Relaxed structures: P-3m1 MgI2(0001) on P3121 Te(10-10)

11 cells of MgI2(0001) on 6 of Te(10-10), with [14-50] along [2-42-3]; the film is strained by −0.7% and −2.4% in the plane and +1.0% along its normal. The learned potential PET-MAD placed the film on the substrate, for up to three pairs of terminations. DFT then relaxed up to 6 Å on each side of the interface, with the rest of the substrate held and the rest of the film rigid, and the same atoms of each slab alone.

The interface (66 I, 33 Mg and 108 Te atoms), relaxed in r2SCAN+rVV10:
207
Lattice="8.9331 5.9503 0 -8.9331 11.9007 0 0 0 56" pbc="T T F"
Te -1.718 5.838 7.028
Te 2.749 5.838 7.028
Te 7.215 5.838 7.028
Te -6.184 11.788 7.028
Te -1.718 11.788 7.028
Te 2.749 11.788 7.028
Te 1.069 1.902 7.941
Te -3.398 7.852 7.941
Te 1.069 7.852 7.941
Te 5.535 7.852 7.941
Te -3.398 13.802 7.941
Te 1.069 13.802 7.941
Te -1.65 3.876 9.053
Te 2.817 3.876 9.053
Te -6.116 9.827 9.053
Te -1.65 9.827 9.053
Te 2.817 9.826 9.053
Te -1.65 15.777 9.053
Te -3.894 5.936 10.948
Te 0.573 5.936 10.948
Te 5.039 5.936 10.948
Te -8.361 11.886 10.948
Te -3.894 11.886 10.948
Te 0.573 11.886 10.948
Te -1.185 1.983 11.962
Te -5.651 7.934 11.962
Te -1.185 7.934 11.962
Te 3.282 7.934 11.962
Te -5.651 13.884 11.962
Te -1.185 13.884 11.962
Te 0.592 3.967 12.988
Te 5.059 3.967 12.988
Te -3.874 9.917 12.988
Te 0.592 9.917 12.988
Te 5.059 9.917 12.988
Te 0.592 15.868 12.988
Te -1.641 5.95 14.804
Te 2.826 5.95 14.804
Te 7.292 5.95 14.804
Te -6.107 11.901 14.804
Te -1.641 11.901 14.804
Te 2.826 11.901 14.804
Te 1.048 1.983 15.83
Te -3.418 7.934 15.83
Te 1.048 7.934 15.83
Te 5.515 7.934 15.83
Te -3.418 13.884 15.83
Te 1.048 13.884 15.83
Te -1.641 3.967 16.856
Te 2.826 3.967 16.856
Te -6.107 9.917 16.856
Te -1.641 9.917 16.856
Te 2.826 9.917 16.856
Te -1.641 15.868 16.856
Te -3.874 5.95 18.672
Te 0.592 5.95 18.672
Te 5.059 5.95 18.672
Te -8.341 11.901 18.672
Te -3.874 11.901 18.672
Te 0.592 11.901 18.672
Te -1.185 1.983 19.698
Te -5.651 7.934 19.698
Te -1.185 7.934 19.698
Te 3.282 7.934 19.698
Te -5.651 13.884 19.698
Te -1.185 13.884 19.698
Te 0.592 3.967 20.724
Te 5.059 3.967 20.724
Te -3.874 9.917 20.724
Te 0.592 9.917 20.724
Te 5.059 9.917 20.724
Te 0.592 15.868 20.724
Te -1.641 5.95 22.54
Te 2.826 5.95 22.54
Te 7.292 5.95 22.54
Te -6.107 11.901 22.54
Te -1.641 11.901 22.54
Te 2.826 11.901 22.54
Te 1.048 1.983 23.566
Te -3.418 7.934 23.566
Te 1.048 7.934 23.566
Te 5.515 7.934 23.566
Te -3.418 13.884 23.566
Te 1.048 13.884 23.566
Te -1.655 3.976 24.584
Te 2.81 3.979 24.587
Te -6.127 9.931 24.587
Te -1.659 9.929 24.586
Te 2.811 9.926 24.584
Te -1.659 15.882 24.587
Te -3.934 6.007 26.42
Te 0.538 6.011 26.45
Te -3.917 11.963 26.43
Te 0.539 11.958 26.41
Te 5.021 6.016 26.475
Te -8.374 11.966 26.465
Te -5.724 7.974 27.479
Te -1.26 7.98 27.498
Te 3.234 7.986 27.535
Te -5.668 13.935 27.537
Te -1.231 13.928 27.494
Te -1.203 2.037 27.555
Te -3.991 9.979 28.403
Te 0.444 10.012 28.414
Te 4.922 10.03 28.441
Te 0.519 15.917 28.425
Te 5.002 4.039 28.453
Te 0.503 4.069 28.458
I -0.485 6.264 31.838
I -4.529 6.797 31.799
I -2.082 10.028 31.845
I -6.18 10.582 31.834
I 0.341 13.279 31.778
I -3.732 13.81 31.808
I 1.142 2.438 31.857
I 7.605 5.181 31.85
I 3.552 5.726 31.86
I 6.037 8.926 31.884
I 1.994 9.475 31.873
Mg 5.451 4.266 33.52
Mg 1.394 4.814 33.533
Mg -2.654 5.36 33.523
Mg -0.204 8.589 33.547
Mg -4.272 9.132 33.508
Mg 2.231 11.852 33.5
Mg -1.827 12.385 33.496
Mg -5.895 12.911 33.53
Mg 0.587 15.622 33.499
Mg -1.025 1.545 33.573
Mg 3.853 8.041 33.582
I 3.296 3.357 35.211
I -0.763 3.913 35.227
I 1.666 7.15 35.249
I -2.392 7.699 35.217
I 4.115 10.416 35.221
I 0.061 10.955 35.2
I -3.999 11.48 35.198
I -8.067 12.004 35.226
I 2.485 14.185 35.191
I -1.574 14.717 35.191
I 5.73 6.596 35.254
I 1.111 2.47 38.774
I 7.608 5.175 38.774
I 3.548 5.716 38.774
I -0.513 6.257 38.774
I -4.573 6.798 38.774
I 5.984 8.962 38.774
I 1.923 9.503 38.774
I -2.137 10.044 38.774
I -6.197 10.585 38.774
I 0.299 13.289 38.774
I -3.761 13.83 38.774
Mg -1.055 1.571 40.461
Mg 5.442 4.276 40.461
Mg 1.381 4.817 40.461
Mg -2.679 5.358 40.461
Mg 3.817 8.063 40.461
Mg -0.243 8.604 40.461
Mg -4.303 9.144 40.461
Mg 2.193 11.849 40.461
Mg -1.867 12.39 40.461
Mg -5.928 12.931 40.461
Mg 0.569 15.636 40.461
I 3.275 3.374 42.147
I -0.786 3.915 42.147
I 5.711 6.619 42.147
I 1.651 7.16 42.147
I -2.41 7.701 42.147
I 4.087 10.406 42.147
I 0.026 10.947 42.147
I -4.034 11.488 42.147
I -8.095 12.029 42.147
I 2.463 14.193 42.147
I -1.598 14.733 42.147
I 1.091 2.468 45.672
I 7.588 5.173 45.672
I 3.528 5.713 45.672
I -0.533 6.254 45.672
I -4.593 6.795 45.672
I 5.964 8.959 45.672
I 1.903 9.5 45.672
I -2.157 10.041 45.672
I -6.218 10.582 45.672
I 0.279 13.287 45.672
I -3.781 13.828 45.672
Mg -1.077 1.568 47.352
Mg 5.42 4.273 47.352
Mg 1.36 4.814 47.352
Mg -2.701 5.355 47.352
Mg 3.796 8.059 47.352
Mg -0.265 8.6 47.352
Mg -4.325 9.141 47.352
Mg 2.172 11.846 47.352
Mg -1.889 12.387 47.352
Mg -5.949 12.928 47.352
Mg 0.548 15.633 47.352
I 3.254 3.371 49.027
I -0.807 3.912 49.027
I 5.69 6.617 49.027
I 1.63 7.158 49.027
I -2.431 7.699 49.027
I 4.066 10.404 49.027
I 0.005 10.945 49.027
I -4.055 11.486 49.027
I -8.116 12.026 49.027
I 2.442 14.19 49.027
I -1.619 14.731 49.027

The strained slab of P-3m1 MgI2(0001) alone (66 I and 33 Mg atoms), relaxed in r2SCAN+rVV10:
99
Lattice="8.9331 5.9503 0 -8.9331 11.9007 0 0 0 30.24" pbc="T T F"
I 1.124 2.47 6.551
I 7.621 5.175 6.551
I 3.561 5.716 6.551
I -0.5 6.257 6.551
I -4.56 6.798 6.551
I 5.997 8.961 6.551
I 1.937 9.502 6.551
I -2.124 10.043 6.551
I -6.184 10.584 6.551
I 0.312 13.289 6.551
I -3.748 13.83 6.551
Mg -1.044 1.571 8.23
Mg 5.453 4.276 8.23
Mg 1.393 4.817 8.23
Mg -2.668 5.358 8.23
Mg 3.829 8.062 8.23
Mg -0.232 8.603 8.23
Mg -4.292 9.144 8.23
Mg 2.205 11.849 8.23
Mg -1.856 12.39 8.23
Mg -5.916 12.931 8.23
Mg 0.58 15.635 8.23
I 3.285 3.374 9.911
I -0.775 3.915 9.911
I 5.722 6.62 9.911
I 1.661 7.16 9.911
I -2.399 7.701 9.911
I 4.097 10.406 9.911
I 0.037 10.947 9.911
I -4.024 11.488 9.911
I -8.084 12.029 9.911
I 2.473 14.193 9.911
I -1.587 14.734 9.911
I 1.11 2.476 13.436
I 7.606 5.181 13.436
I 3.546 5.722 13.436
I -0.515 6.263 13.436
I -4.575 6.804 13.436
I 5.982 8.968 13.436
I 1.922 9.509 13.436
I -2.139 10.05 13.436
I -6.199 10.591 13.436
I 0.298 13.295 13.436
I -3.763 13.836 13.436
Mg -1.057 1.577 15.123
Mg 5.44 4.282 15.123
Mg 1.379 4.823 15.123
Mg -2.681 5.364 15.123
Mg 3.816 8.069 15.123
Mg -0.245 8.61 15.123
Mg -4.305 9.15 15.123
Mg 2.192 11.855 15.123
Mg -1.869 12.396 15.123
Mg -5.929 12.937 15.123
Mg 0.567 15.642 15.123
I 3.273 3.38 16.809
I -0.788 3.921 16.809
I 5.709 6.625 16.809
I 1.649 7.166 16.809
I -2.412 7.707 16.809
I 4.085 10.412 16.809
I 0.025 10.953 16.809
I -4.036 11.494 16.809
I -8.096 12.035 16.809
I 2.461 14.198 16.809
I -1.6 14.739 16.809
I 1.089 2.474 20.334
I 7.586 5.178 20.334
I 3.526 5.719 20.334
I -0.535 6.26 20.334
I -4.595 6.801 20.334
I 5.962 8.965 20.334
I 1.901 9.506 20.334
I -2.159 10.047 20.334
I -6.22 10.588 20.334
I 0.277 13.293 20.334
I -3.783 13.834 20.334
Mg -1.078 1.574 22.014
Mg 5.418 4.279 22.014
Mg 1.358 4.82 22.014
Mg -2.703 5.361 22.014
Mg 3.794 8.065 22.014
Mg -0.266 8.606 22.014
Mg -4.327 9.147 22.014
Mg 2.17 11.852 22.014
Mg -1.89 12.393 22.014
Mg -5.951 12.934 22.014
Mg 0.546 15.639 22.014
I 3.252 3.377 23.689
I -0.808 3.918 23.689
I 5.688 6.623 23.689
I 1.628 7.164 23.689
I -2.433 7.705 23.689
I 4.064 10.41 23.689
I 0.004 10.951 23.689
I -4.057 11.492 23.689
I -8.117 12.032 23.689
I 2.44 14.196 23.689
I -1.62 14.737 23.689
